Relaxed point defects in Mg4Mo6O15 (Fmm2)

Each is one defect in a periodic cell, named by the atoms that it adds and removes. Nearby atoms may have rearranged, and its site needn't be the most stable one. Unless it was free, the lattice is the bulk crystal's, which may come from another functional.

One O vacancy (Mg16Mo24O59), relaxed in r2SCAN:
99
Lattice="0 0 11.4675 -8.2016 -5.8643 -5.7338 16.4033 0 0" pbc="T T T"
O -1.96 -4.446 -4.343
O 1.96 -4.446 -4.343
O 0 -3.044 -2.794
O 8.202 -3.002 -2.772
Mo -4.088 -4.575 -1.377
Mo 4.088 -4.575 -1.377
O -6.089 -4.447 -1.413
O -2.102 -4.45 -1.407
Mg 0 -4.427 -1.383
O 2.102 -4.45 -1.407
O 6.089 -4.447 -1.413
Mg 8.202 -4.333 -1.296
Mg 4.081 -1.512 -1.315
Mg 12.322 -1.512 -1.315
Mo 0 -1.522 -1.168
O -4.093 -3.095 -0.043
O 4.093 -3.095 -0.043
O 0 -2.923 0.039
O 8.202 -2.768 -0.029
Mo 1.904 0 0.081
Mo 6.243 0 0.059
Mo 10.16 0 0.059
Mo 14.499 0 0.081
Mo -4.11 -4.516 1.278
Mo 4.11 -4.516 1.278
Mo 0 -1.375 1.337
Mo 8.202 -1.343 1.272
O -6.075 -4.452 1.38
O 6.075 -4.452 1.38
O -2.149 -4.448 1.398
O 2.149 -4.448 1.398
O -1.958 -1.445 1.395
O 1.958 -1.445 1.395
O 6.242 -1.418 1.391
O 10.162 -1.418 1.391
Mg 6.162 -2.936 2.735
Mg 10.241 -2.936 2.735
Mg -2.058 -2.942 2.771
Mg 2.058 -2.942 2.771
O 0 0 2.779
O 8.202 0 2.778
O -4.116 -3.028 2.927
O 4.116 -3.028 2.927
O 8.202 -2.82 2.939
O 4.107 0 2.949
O 12.296 0 2.949
O 0 -2.862 2.962
O 6.281 -4.466 4.248
O 10.123 -4.466 4.248
O -1.997 -4.442 4.322
O 1.997 -4.442 4.322
O 2.113 -1.417 4.321
O 6.099 -1.415 4.327
O 10.304 -1.415 4.327
O 14.29 -1.417 4.321
Mo 0 -4.576 4.362
Mg -4.121 -4.352 4.419
Mg 4.121 -4.352 4.419
Mg 0 -1.531 4.437
Mg 8.202 -1.437 4.351
Mo 4.114 -1.289 4.357
Mo 12.289 -1.289 4.357
Mo 8.202 -4.342 4.566
O 0 0 5.648
O 8.202 0 5.646
O 0 -3.097 5.705
O 4.108 -2.77 5.691
O 12.295 -2.77 5.691
O 8.202 -2.941 5.773
Mo 2.165 0 5.777
Mo 6.046 0 5.815
Mo 10.357 0 5.815
Mo 14.238 0 5.777
Mo 0 -4.521 7.006
Mo 4.091 -1.348 7.012
Mo 12.312 -1.348 7.012
Mo 8.202 -4.489 7.071
O 6.243 -4.419 7.129
O 10.16 -4.419 7.129
O 2.127 -1.413 7.114
O 6.052 -1.416 7.132
O 10.351 -1.416 7.132
O 14.276 -1.413 7.114
Mg -2.039 -2.928 8.469
Mg 2.039 -2.928 8.469
Mg 6.143 -2.923 8.505
Mg 10.26 -2.923 8.505
O 4.086 0 8.5
O 12.317 0 8.5
O 4.085 -2.836 8.661
O 12.318 -2.836 8.661
O 8.202 0 8.688
O -1.921 -1.398 9.982
O 1.921 -1.398 9.982
O 6.205 -1.422 10.056
O 10.198 -1.422 10.056
Mo 8.202 -1.288 10.096
O 4.132 0 11.356
O 12.272 0 11.356
